Relaxed structures from a DFT study of SiI3 adsorbed on Ni-terminated δ-Ni2Si(100) (axes b < a < c)

They can include metastable forms and reference structures, such as a clean host or a free molecule. Learned potentials proposed many of the starting structures, and made any amorphous part.

A slab (I3Ni48Si25), relaxed in rev-vdW-DF2 with the first 32 atoms held:
76
Lattice="10.2355 0 0 -0.551 10.2207 0 0 0 25" pbc="T T F"
Ni 0.311 1.679 6
Ni 7.85 4.234 6
Ni 5.154 6.789 6
Ni 2.457 9.344 6
Ni 4.737 0.949 6.646
Ni 2.041 3.504 6.646
Ni 9.58 6.059 6.646
Ni 6.883 8.614 6.646
Si 9.008 0.055 6.872
Si 6.311 2.61 6.872
Si 3.615 5.165 6.872
Si 0.918 7.72 6.872
Si 2.542 1.332 7.232
Si -0.155 3.887 7.232
Si 7.384 6.443 7.232
Si 4.687 8.998 7.232
Ni 8.507 2.226 7.459
Ni 5.81 4.782 7.459
Ni 3.114 7.337 7.459
Ni 0.417 9.892 7.459
Ni 6.777 0.401 8.104
Ni 4.081 2.956 8.104
Ni 1.384 5.511 8.104
Ni 8.923 8.067 8.104
Ni 0.762 2.154 8.508
Ni 8.3 4.709 8.508
Ni 5.604 7.264 8.508
Ni 2.907 9.819 8.508
Ni 9.268 0.329 9.154
Ni 6.571 2.884 9.154
Ni 3.874 5.439 9.154
Ni 1.178 7.994 9.154
Si 4.992 1.208 9.292
Si 2.287 3.79 9.32
Si 7.148 8.874 9.347
Si 9.835 6.336 9.36
Si 8.757 2.478 9.758
Si 6.048 5.036 9.753
Si 3.346 7.584 9.793
Si 0.648 10.14 9.789
Ni 2.781 1.597 9.887
Ni 0.077 4.143 9.938
Ni 4.93 9.24 9.93
Ni 7.618 6.689 9.959
Ni 1.788 5.977 10.535
Ni 9.364 8.503 10.537
Ni 7.276 0.824 10.552
Ni 4.473 3.455 10.587
Ni 7.867 4.226 11.034
Ni 2.505 9.409 11.045
Ni 0.294 1.72 11.078
Ni 5.18 6.759 11.075
Ni 4.715 0.94 11.523
Ni 2.032 3.48 11.552
Ni 9.541 6.023 11.595
Ni 6.831 8.592 11.589
Si 6.293 2.549 11.828
Si 2.519 1.321 12.19
Si 3.551 5.13 12.165
Ni 3.071 7.345 12.223
Ni 0.402 9.862 12.235
Si 8.4 10.195 12.159
Si -0.164 3.869 12.271
Si 7.35 6.412 12.3
Si 0.827 7.641 12.299
Si 4.675 9.008 12.276
Ni 8.496 2.215 12.448
Ni 5.807 4.712 12.373
Ni 6.745 0.422 12.944
Ni 1.367 5.472 12.883
Ni 8.865 8.035 12.89
Ni 4.075 2.921 13.008
Si 5.679 3.851 14.409
I 7.543 1.918 14.908
I 3.588 2.373 15.447
I 6.008 5.478 16.268

A slab (I3Ni48Si25), relaxed in rev-vdW-DF2 with the first 32 atoms held:
76
Lattice="10.2355 0 0 -0.551 10.2207 0 0 0 25" pbc="T T F"
Ni 0.311 1.679 6
Ni 7.85 4.234 6
Ni 5.154 6.789 6
Ni 2.457 9.344 6
Ni 4.737 0.949 6.646
Ni 2.041 3.504 6.646
Ni 9.58 6.059 6.646
Ni 6.883 8.614 6.646
Si 9.008 0.055 6.872
Si 6.311 2.61 6.872
Si 3.615 5.165 6.872
Si 0.918 7.72 6.872
Si 2.542 1.332 7.232
Si -0.155 3.887 7.232
Si 7.384 6.443 7.232
Si 4.687 8.998 7.232
Ni 8.507 2.226 7.459
Ni 5.81 4.782 7.459
Ni 3.114 7.337 7.459
Ni 0.417 9.892 7.459
Ni 6.777 0.401 8.104
Ni 4.081 2.956 8.104
Ni 1.384 5.511 8.104
Ni 8.923 8.067 8.104
Ni 0.762 2.154 8.508
Ni 8.3 4.709 8.508
Ni 5.604 7.264 8.508
Ni 2.907 9.819 8.508
Ni 9.268 0.329 9.154
Ni 6.571 2.884 9.154
Ni 3.874 5.439 9.154
Ni 1.178 7.994 9.154
Si 4.992 1.229 9.325
Si 9.847 6.329 9.339
Si 7.141 8.886 9.296
Si 2.301 3.779 9.357
Si 8.749 2.482 9.727
Si 6.041 5.012 9.802
Si 3.347 7.581 9.792
Si 0.633 10.127 9.795
Ni 2.765 1.573 9.926
Ni 0.083 4.136 9.928
Ni 7.617 6.676 9.903
Ni 4.934 9.264 9.917
Ni 4.477 3.404 10.536
Ni 1.805 5.947 10.534
Ni 7.245 0.93 10.616
Ni 9.339 8.464 10.572
Ni 0.261 1.72 11.048
Ni 2.489 9.377 11.05
Ni 7.891 4.159 11.08
Ni 5.184 6.822 11.061
Ni 4.717 0.922 11.54
Ni 6.851 8.578 11.496
Ni 2.007 3.452 11.586
Ni 9.529 6.022 11.565
Si 8.368 10.204 12.101
Si 6.261 2.527 12.221
Si -0.183 3.861 12.246
Ni 5.779 4.742 12.217
Si 7.362 6.413 12.223
Ni 3.07 7.292 12.224
Si 4.649 8.962 12.243
Ni 0.382 9.87 12.199
Si 2.525 1.3 12.26
Si 3.536 5.073 12.296
Si 0.829 7.638 12.259
Ni 8.513 2.19 12.614
Ni 6.704 0.314 12.92
Ni 4.057 2.892 12.896
Ni 1.331 5.465 12.883
Ni 8.864 8.042 12.96
Si 7.332 0.163 14.992
I 8.921 2.269 15.196
I 8.477 8.408 15.445
I 5.961 0.209 17.072

A slab (I3Ni48Si25), relaxed in rev-vdW-DF2 with the first 32 atoms held:
76
Lattice="10.2355 0 0 -0.551 10.2207 0 0 0 25" pbc="T T F"
Ni 0.311 1.679 6
Ni 7.85 4.234 6
Ni 5.154 6.789 6
Ni 2.457 9.344 6
Ni 4.737 0.949 6.646
Ni 2.041 3.504 6.646
Ni 9.58 6.059 6.646
Ni 6.883 8.614 6.646
Si 9.008 0.055 6.872
Si 6.311 2.61 6.872
Si 3.615 5.165 6.872
Si 0.918 7.72 6.872
Si 2.542 1.332 7.232
Si -0.155 3.887 7.232
Si 7.384 6.443 7.232
Si 4.687 8.998 7.232
Ni 8.507 2.226 7.459
Ni 5.81 4.782 7.459
Ni 3.114 7.337 7.459
Ni 0.417 9.892 7.459
Ni 6.777 0.401 8.104
Ni 4.081 2.956 8.104
Ni 1.384 5.511 8.104
Ni 8.923 8.067 8.104
Ni 0.762 2.154 8.508
Ni 8.3 4.709 8.508
Ni 5.604 7.264 8.508
Ni 2.907 9.819 8.508
Ni 9.268 0.329 9.154
Ni 6.571 2.884 9.154
Ni 3.874 5.439 9.154
Ni 1.178 7.994 9.154
Si 2.303 3.774 9.344
Si 9.847 6.322 9.315
Si 7.142 8.892 9.293
Si 4.99 1.236 9.354
Si 6.064 5.044 9.705
Si 0.665 10.158 9.748
Si 8.72 2.473 9.803
Si 3.353 7.582 9.778
Ni 2.796 1.603 9.942
Ni 0.07 4.118 9.934
Ni 7.639 6.711 9.893
Ni 4.93 9.252 9.915
Ni 1.811 5.923 10.508
Ni 7.144 0.862 10.602
Ni 4.588 3.497 10.626
Ni 9.401 8.544 10.6
Ni 5.2 6.723 11.031
Ni 0.345 1.657 11.064
Ni 7.741 4.249 11.103
Ni 2.43 9.399 11.051
Ni 9.562 6.025 11.547
Ni 6.859 8.561 11.535
Ni 4.726 0.936 11.597
Ni 2.007 3.47 11.57
Si 8.985 0.042 11.949
Si 0.873 7.653 12.05
Ni 8.458 2.213 12.25
Si 3.565 5.082 12.206
Si 7.414 6.35 12.159
Ni 3.089 7.294 12.163
Si 4.616 8.973 12.202
Si 2.516 1.313 12.273
Si 6.215 2.596 12.293
Si -0.182 3.864 12.272
Ni 0.39 9.868 12.499
Ni 5.797 4.844 12.73
Ni 4.015 2.93 12.939
Ni 1.354 5.485 12.858
Ni 6.763 0.277 13.016
Ni 8.816 8.039 13.033
Si 6.82 8.45 13.916
I 0.025 9.042 14.903
I 5.599 6.291 14.96
I 6.933 0.195 15.61

A slab (I3Ni48Si25), relaxed in rev-vdW-DF2 with the first 32 atoms held:
76
Lattice="10.2355 0 0 -0.551 10.2207 0 0 0 25" pbc="T T F"
Ni 0.311 1.679 6
Ni 7.85 4.234 6
Ni 5.154 6.789 6
Ni 2.457 9.344 6
Ni 4.737 0.949 6.646
Ni 2.041 3.504 6.646
Ni 9.58 6.059 6.646
Ni 6.883 8.614 6.646
Si 9.008 0.055 6.872
Si 6.311 2.61 6.872
Si 3.615 5.165 6.872
Si 0.918 7.72 6.872
Si 2.542 1.332 7.232
Si -0.155 3.887 7.232
Si 7.384 6.443 7.232
Si 4.687 8.998 7.232
Ni 8.507 2.226 7.459
Ni 5.81 4.782 7.459
Ni 3.114 7.337 7.459
Ni 0.417 9.892 7.459
Ni 6.777 0.401 8.104
Ni 4.081 2.956 8.104
Ni 1.384 5.511 8.104
Ni 8.923 8.067 8.104
Ni 0.762 2.154 8.508
Ni 8.3 4.709 8.508
Ni 5.604 7.264 8.508
Ni 2.907 9.819 8.508
Ni 9.268 0.329 9.154
Ni 6.571 2.884 9.154
Ni 3.874 5.439 9.154
Ni 1.178 7.994 9.154
Si 2.288 3.769 9.237
Si 5.012 1.213 9.367
Si 9.833 6.346 9.37
Si 7.14 8.894 9.373
Si 6.063 5.03 9.731
Si 8.724 2.475 9.806
Si 3.354 7.592 9.751
Si 0.642 10.14 9.789
Ni 2.799 1.593 9.898
Ni 0.077 4.149 9.889
Ni 7.624 6.693 9.938
Ni 4.922 9.244 9.961
Ni 7.202 0.839 10.548
Ni 9.328 8.511 10.536
Ni 4.642 3.375 10.641
Ni 1.778 6.023 10.585
Ni 5.197 6.773 11.003
Ni 2.478 9.347 11.036
Ni 0.335 1.717 11.076
Ni 7.788 4.279 11.09
Ni 2.016 3.505 11.428
Ni 4.688 0.935 11.613
Ni 9.603 5.979 11.633
Ni 6.839 8.573 11.606
Si 3.635 5.127 11.802
Si 2.489 1.268 12.179
Ni 8.452 2.197 12.25
Si -0.18 3.835 12.187
Si 0.835 7.629 12.221
Ni 0.361 9.844 12.226
Si 6.199 2.537 12.321
Si 7.386 6.413 12.254
Ni 3.1 7.323 12.299
Si 4.657 8.98 12.311
Si 8.364 10.198 12.323
Ni 5.773 4.775 12.558
Ni 6.721 0.364 12.918
Ni 8.89 8.014 12.898
Ni 3.849 2.954 12.974
Ni 1.591 5.382 13.075
Si 3.106 6.637 14.348
I 2.107 3.526 14.797
I 5.411 5.555 15.005
I 2.368 7.791 16.41
